Relaxed structures: amorphous Fe64P21W15

A learned potential made each cell by melting and quenching, and DFT then relaxed it at 0 K.

A cell of the glass, with its volume free (Fe62P20W15), relaxed in r2SCAN:
97
Lattice="10.6456 0 0 0 10.6456 0 0 0 10.6456" pbc="T T T"
P 1.826 1.618 0.176
Fe 6.342 3.145 0.18
W 10.341 4.502 0.415
Fe 4.606 7.188 0.546
W 8.597 2.144 0.901
W 2.378 5.904 0.883
Fe 0.177 7.377 0.93
P 8.643 8.172 0.903
P 4.774 9.72 1.118
Fe 7.881 4.604 1.336
Fe 6.115 0.779 1.395
Fe 9.141 10.263 1.429
Fe 2.781 8.501 1.632
Fe 2.686 3.417 1.656
Fe 0.426 2.148 1.863
P 4.824 2.493 1.87
W 5.054 4.919 1.896
Fe 7.139 6.815 1.853
Fe 3.059 0.578 1.965
P 9.496 5.933 2.301
Fe 6.932 9.279 2.345
W 0.77 9.733 2.469
Fe 0.851 4.71 2.581
P 7.756 0.846 2.89
P 5.298 7.242 2.921
Fe 6.793 3.099 2.961
Fe 9.291 3.594 3.036
Fe 1.102 7.101 3.115
W 9.372 8.25 3.258
Fe 4.717 9.418 3.314
W 3.291 5.945 3.515
Fe 9.854 0.761 3.588
Fe 4.081 3.189 3.881
Fe 1.502 0.961 4.004
Fe 5.806 1.139 4.127
P 0.555 2.947 4.068
P 3.595 0.498 4.291
Fe 5.957 5.344 4.272
Fe 7.143 7.559 4.372
W 2.452 8.856 4.531
Fe 9.491 5.978 4.629
Fe 7.607 9.908 4.627
P 7.871 4.161 4.747
Fe 1.274 4.987 4.909
Fe 8.092 1.879 5.002
Fe 4.757 7.544 5.07
P 0.48 7.414 5.271
Fe 0.026 9.751 5.277
P 3.497 4.495 5.616
Fe 9.971 3.91 5.739
Fe 4.879 9.979 5.746
Fe 5.873 3.437 5.819
Fe 1.885 2.735 5.913
Fe 2.537 6.671 6.009
Fe 10.464 1.514 6.134
Fe 4.131 1.803 6.114
Fe 7.476 5.866 6.194
Fe 9.156 8.115 6.261
W 2.163 0.06 6.384
P 8.851 10.545 6.43
Fe 6.481 8.348 6.559
W 6.594 0.779 6.771
Fe 4.854 5.935 6.793
Fe 8.011 3.369 7.012
W 3.688 8.474 7.322
W 1.414 4.75 7.488
Fe 0.959 7.754 7.545
W 3.828 3.607 7.887
P 10.204 3.2 7.991
Fe 9.614 5.564 7.98
P 7.992 7.183 8.039
Fe 10.58 10.195 8.026
Fe 4.194 0.593 8.185
Fe 8.636 1.481 8.245
Fe 1.917 1.901 8.262
Fe 7.988 9.492 8.287
P 5.734 9.605 8.273
Fe 6.076 2.593 8.39
Fe 6.442 4.925 8.35
P 2.231 10.068 8.701
W 3.178 6.304 8.835
Fe 5.847 7.249 8.799
Fe 9.815 8.21 9.31
Fe 8.34 3.737 9.484
P 0.723 6.178 9.522
Fe 6.676 0.717 9.685
Fe 4.103 9.095 9.791
P 9.154 0.126 9.92
Fe 10.485 2.149 9.915
Fe 2.039 3.847 9.904
Fe 1.849 8.223 9.951
Fe 4.414 4.552 10.115
Fe 8.366 6.34 10.086
W 4.119 1.877 10.225
Fe 6.711 8.947 10.491
P 6.348 5.649 10.583
Fe 0.683 10.251 10.59

A cell of the glass, with its volume free (Fe66P22W15), relaxed in r2SCAN:
103
Lattice="10.8406 0 0 0 10.8406 0 0 0 10.8406" pbc="T T T"
P 7.559 2.325 0.033
Fe 6.698 8.473 0.037
Fe 1.118 4.488 0.134
Fe 3.178 10.434 0.199
Fe 4.03 8.159 0.259
Fe 1.377 1.359 0.407
Fe 7.767 4.544 0.43
Fe 3.284 5.505 0.353
Fe 9.833 3.081 0.643
P 3.839 1.701 0.721
Fe 5.208 3.509 0.678
Fe 1.57 7.172 0.847
W 5.687 6.162 0.922
Fe 8.131 0.398 1.092
Fe 10.175 5.664 1.144
Fe 5.512 10.75 1.104
Fe 10.222 8.124 1.536
Fe 10.404 10.706 1.63
Fe 2.517 3.197 1.663
P 8.191 9.177 1.935
Fe 1.709 9.408 1.858
Fe 7.942 6.696 1.98
Fe 5.875 8.417 2.276
P 3.935 9.494 2.268
P 0.68 1.722 2.511
P 8.776 4.592 2.538
Fe 3.481 7.256 2.561
Fe 2.888 0.684 2.672
W 1.613 5.402 2.657
P 6.878 1.058 2.848
Fe 4.866 2.126 2.752
Fe 10.752 3.674 2.944
Fe 6.628 3.943 2.9
W 4.152 4.761 2.925
P 0.996 7.835 3.272
Fe 9.282 1.439 3.418
P 5.906 6.387 3.366
Fe 9.895 9.378 3.677
Fe 10.144 6.31 3.771
Fe 0.971 0.102 4.024
Fe 2.208 2.881 4.027
W 7.566 8.264 4.077
W 5.344 10.416 4.058
Fe 7.841 5.836 4.443
W 2.762 9.225 4.447
P 4.378 3.046 4.727
Fe 7.862 10.81 4.727
Fe 6.512 2.213 4.842
W 9.028 3.766 4.846
Fe 2.202 6.608 4.811
Fe 4.877 7.845 4.859
Fe 0.781 4.569 5.129
Fe 3.445 0.996 5.157
Fe 0.216 2.037 5.174
Fe 5.936 4.734 5.262
Fe 0.283 8.494 5.625
P 10.14 10.764 5.57
Fe 3.297 4.749 5.729
P 9.265 6.943 5.821
P 6.46 9.355 5.975
Fe 8.616 1.689 6.168
Fe 8.751 9.088 6.221
Fe 4.327 9.786 6.539
P 4.558 6.475 6.599
Fe 6.891 7.089 6.573
W 1.598 10.521 6.567
Fe 2.807 7.826 6.766
P 6.961 3.18 6.858
Fe 6.086 0.777 7.015
W 1.933 2.752 6.96
Fe 4.663 2.813 6.987
Fe 10.356 3.715 7.01
Fe 8.35 5.159 7.022
W 0.464 6.242 7.047
P 3.526 0.904 7.488
Fe 10.536 1.262 7.551
Fe 5.801 4.985 7.653
P 8.359 0.311 8.047
P 1.116 8.467 8.092
Fe 10.108 9.682 8.143
Fe 3.439 5.058 8.186
Fe 8.992 7.34 8.182
W 7.119 9.033 8.341
P 1.326 4.575 8.573
W 8.542 2.859 8.712
Fe 3.133 9.509 8.693
Fe 4.847 7.411 8.803
Fe 1.712 0.77 8.976
Fe 5.953 2.929 9.13
Fe 7.105 6.191 9.241
Fe 0.359 2.738 9.337
W 9.807 5.039 9.323
Fe 2.352 6.983 9.357
Fe 4.466 1.061 9.492
P 5.161 9.675 9.658
Fe 6.88 0.441 9.782
Fe 3.049 3.134 9.799
P 5.077 4.979 9.765
Fe 10.79 7.319 9.847
W 9.799 0.754 10.034
W 0.855 9.6 10.353
Fe 9.009 9.172 10.496
P 8.675 6.856 10.661

A cell of the glass, with its volume free (Fe62P20W15), relaxed in r2SCAN:
97
Lattice="10.6672 0 0 0 10.6672 0 0 0 10.6672" pbc="T T T"
W 8.438 2.795 0.307
Fe 2.425 6.105 0.312
Fe 4.432 8.228 0.392
Fe 8.232 10.477 0.371
P 4.69 5.618 0.541
Fe 0.095 9.584 0.591
P 5.579 2.423 0.804
Fe 8.592 8.142 0.947
Fe 6.453 6.896 0.996
W 0.28 4.229 1.232
W 10.275 1.382 1.412
Fe 2.363 2.102 1.54
W 8.671 5.517 1.566
P 2.097 10.464 1.622
Fe 4.372 0.536 1.7
Fe 1.899 8.117 1.854
W 6.332 4.296 2.122
W 6.333 9.161 2.104
W 7.198 1.313 2.242
Fe 3.243 4.398 2.262
P 1.427 5.963 2.401
P 10.214 8.302 2.386
Fe 4.127 6.884 2.474
Fe 8.975 3.319 2.837
Fe 8.712 10.001 2.802
Fe 4.593 2.478 3.041
Fe 3.687 9.39 3.073
P 6.358 6.588 3.196
Fe 1.022 2.722 3.534
W 0.657 10.221 3.458
Fe 8.273 7.727 3.593
P 9.677 1.356 3.752
Fe 10.439 5.062 3.915
Fe 0.75 7.524 4.007
W 5.649 0.184 4.057
Fe 8.004 5.298 4.246
Fe 2.845 0.875 4.264
Fe 2.47 5.515 4.33
W 6.896 2.77 4.386
P 2.954 7.776 4.37
W 5.068 4.789 4.498
P 3.038 3.308 4.596
Fe 5.566 8.014 4.742
Fe 8.277 0.242 5.048
P 9.663 6.855 5.246
Fe 9.398 2.978 5.37
Fe 0.613 0.932 5.641
Fe 4.662 2.034 5.657
Fe 1.715 9.306 5.703
Fe 4.08 9.751 5.744
Fe 1.082 3.855 5.839
Fe 9.895 9.151 5.803
P 6.541 9.777 6.027
Fe 7.768 7.748 6.146
P 7.458 4.306 6.221
Fe 1.077 6.295 6.177
Fe 5.742 6.163 6.415
Fe 3.466 7.123 6.381
Fe 6.934 1.752 6.729
Fe 9.612 5.119 6.678
W 3.383 4.609 6.759
Fe 2.821 0.759 6.955
Fe 9.295 0.953 7.089
W 5.504 8.248 7.632
Fe 10.449 3.091 7.654
Fe 5.806 4.215 7.684
P 4.257 2.472 7.815
Fe 8.055 9.712 7.772
Fe 9.808 7.315 7.931
P 1.515 7.598 7.939
Fe 0.398 9.624 7.934
W 5.337 0.161 7.996
P 0.807 1.17 8.008
Fe 7.67 5.934 7.962
Fe 3.129 9.154 7.984
Fe 8.204 3.257 8.255
Fe 2.153 2.849 8.38
W 1.214 5.195 8.566
Fe 3.504 6.722 8.762
P 7.594 1.028 8.999
Fe 5.973 2.509 9.295
Fe 4.043 4.446 9.328
Fe 5.762 6.48 9.288
Fe 9.783 0.662 9.472
Fe 9.513 4.886 9.503
P 9.409 9.006 9.546
Fe 6.934 8.647 9.812
P 3.879 10.167 9.843
Fe 0.218 2.707 9.929
Fe 3.754 1.817 10.05
Fe 1.662 0.508 10.089
P 8.086 6.565 10.075
Fe 6.829 4.573 10.196
Fe 2.112 8.558 10.158
P 2.246 3.695 10.512
Fe 10.616 6.92 10.53
Fe 5.943 0.182 10.584

A cell of the glass, with its volume free (Fe66P22W15), relaxed in r2SCAN:
103
Lattice="10.8323 0 0 0 10.8323 0 0 0 10.8323" pbc="T T T"
P 10.675 2.039 0.099
P 8.877 9.724 0.209
Fe 8.491 1.239 0.256
Fe 10.336 7.85 0.263
Fe 6.803 3.115 0.797
P 6.116 9.21 0.864
Fe 6.033 0.767 0.954
Fe 0.248 5.519 1.111
Fe 8.786 5.835 1.119
Fe 3.995 10.235 1.161
Fe 3.751 2.43 1.447
Fe 9.379 3.397 1.409
Fe 5.081 4.736 1.365
W 2.598 6.016 1.373
W 1.943 8.62 1.59
W 1.24 3.171 1.831
Fe 8.029 8.092 1.824
Fe 1.813 0.479 1.864
W 4.724 7.487 1.87
Fe 10.347 9.609 1.891
P 6.757 6.13 2.087
Fe 10.231 1.095 2.17
Fe 7.94 10.443 2.233
P 7.967 1.883 2.583
P 4.444 0.891 2.84
P 3.469 4.242 2.806
Fe 10.817 7.184 2.842
Fe 7.573 4.177 2.968
P 9.914 4.963 3.045
Fe 5.742 9.849 3.096
Fe 5.554 2.972 3.454
Fe 1.373 4.998 3.627
P 9.296 8.771 3.685
Fe 3.398 9.791 3.724
Fe 2.901 2.242 3.85
Fe 8.34 6.531 3.803
P 0.789 1.354 3.918
Fe 9.807 2.894 3.934
Fe 5.465 5.479 3.903
W 2.711 7.261 3.889
W 0.818 9.664 4.041
P 5.222 7.814 4.155
Fe 9.088 0.228 4.313
Fe 7.376 8.942 4.607
Fe 7.519 2.263 4.908
Fe 3.516 4.509 4.987
Fe 4.781 1.01 5.101
P 0.566 7.398 5.216
Fe 7.797 4.72 5.335
P 6.869 0.109 5.418
Fe 10.155 5.367 5.424
W 1.051 3.255 5.504
Fe 2.134 0.589 5.695
Fe 5.158 9.379 5.693
Fe 6.68 6.941 5.774
Fe 9.087 7.614 5.946
W 4.241 6.742 6.129
Fe 10.642 0.971 6.159
P 3.318 2.585 6.162
P 9.468 3.002 6.194
Fe 1.805 5.746 6.17
W 2.377 8.736 6.286
Fe 10.756 9.339 6.46
Fe 5.73 2.703 6.58
P 6.02 5.041 6.931
Fe 8.28 0.959 6.99
P 3.721 10.689 7.066
W 7.197 8.781 7.43
Fe 5.885 0.222 7.477
Fe 3.766 4.584 7.495
Fe 7.836 3.506 7.597
Fe 0.215 6.9 7.569
Fe 10.366 4.384 7.728
W 8.153 6.073 7.877
Fe 4.477 8.785 7.918
Fe 1.597 2.743 8.017
P 10.233 10.667 8.139
Fe 1.677 0.316 8.192
Fe 2.868 6.909 8.223
Fe 4.002 2.285 8.329
P 1.612 5.055 8.392
Fe 5.644 6.841 8.531
Fe 9.563 8.517 8.487
Fe 9.843 1.987 8.726
Fe 1.264 8.768 8.955
Fe 8.19 10.516 9.063
W 6.825 1.81 9.173
Fe 5.674 4.18 9.169
Fe 4.054 0.205 9.406
Fe 9.888 6.055 9.645
Fe 5.956 9.767 9.598
W 8.564 3.897 9.892
W 7.703 7.865 9.974
Fe 0.579 3.982 10.126
Fe 1.407 6.641 10.088
Fe 3.047 4.011 10.176
W 3.785 8.264 10.244
Fe 2.163 1.707 10.369
P 4.806 2.329 10.428
P 4.411 5.925 10.369
Fe 0.021 10.654 10.389
P 2.233 10.193 10.487
Fe 6.857 5.636 10.592
